Relaxed structures: NaAgCdSe2

Films of NaAgCdSe2 with (11-20) faces were cut to different thicknesses. Each has the bulk's composition, and bare surfaces. Indices refer to the conventional cell of the ordered crystal (P3m1). The in-plane lattice was held at the bulk's, and all atoms relaxed.

NaAgCdSe2 (P3m1), relaxed in PBEsol (Quantum ESPRESSO):
{"group": "P3m1", "cell": {"a": 4.327, "c": 7.216}, "sites": [["Ag", "1b", "1/3", "2/3", 0.3297], ["Cd", "1c", "2/3", "1/3", 0.5842], ["Na", "1a", 0, 0, 0.9952], ["Se", "1b", "1/3", "2/3", 0.7327], ["Se", "1c", "2/3", "1/3", 0.2141]]}

The (11-20) surface of NaAgCdSe2 (P3m1), 4.3 Å film, relaxed in PBEsol (Quantum ESPRESSO):
10
Lattice="7.2162 0 0 0 7.4938 0 0 0 15.1656" pbc="T T F"
Na 0.356 3.752 6.048
Se 5.281 6.292 5.982
Se 1.456 1.243 6.799
Cd 2.93 6.589 6.981
Ag 5.448 0.859 7.362
Ag 5.448 4.606 7.804
Cd 2.93 2.842 8.184
Se 1.456 4.99 8.367
Na 0.356 0.005 9.117
Se 5.281 2.546 9.183

The (11-20) surface of NaAgCdSe2 (P3m1), 6.5 Å film, relaxed in PBEsol (Quantum ESPRESSO):
15
Lattice="7.2162 0 0 0 7.4938 0 0 0 17.3313" pbc="T T F"
Se 5.321 5.986 6.139
Se 2.044 1.348 6.436
Na 7.17 3.515 6.46
Cd 2.895 6.437 6.914
Ag 5.127 0.791 7.159
Na 0.437 0.344 8.666
Cd 2.821 2.535 8.666
Se 5.484 2.79 8.666
Se 1.553 4.97 8.666
Ag 5.439 5.663 8.666
Ag 5.127 0.791 10.173
Cd 2.895 6.437 10.417
Se 2.044 1.348 10.895
Na 7.17 3.515 10.871
Se 5.321 5.986 11.192

The (11-20) surface of NaAgCdSe2 (P3m1), 8.7 Å film, relaxed in PBEsol (Quantum ESPRESSO):
20
Lattice="7.2162 0 0 0 7.4938 0 0 0 19.4969" pbc="T T F"
Se 5.266 5.927 5.88
Na 0.012 3.842 6.622
Se 1.356 1.22 6.716
Cd 3.037 6.809 6.761
Ag 5.747 0.596 7.02
Ag 5.12 5.366 8.422
Cd 2.775 2.467 8.548
Se 1.974 5.064 8.548
Se 5.394 2.509 8.647
Na 0.263 7.418 9.139
Na 0.263 3.671 10.358
Se 5.394 6.256 10.849
Se 1.974 1.317 10.949
Cd 2.775 6.213 10.949
Ag 5.12 1.619 11.075
Ag 5.747 4.343 12.477
Cd 3.037 3.062 12.735
Se 1.356 4.967 12.781
Na 0.012 0.095 12.875
Se 5.266 2.18 13.617
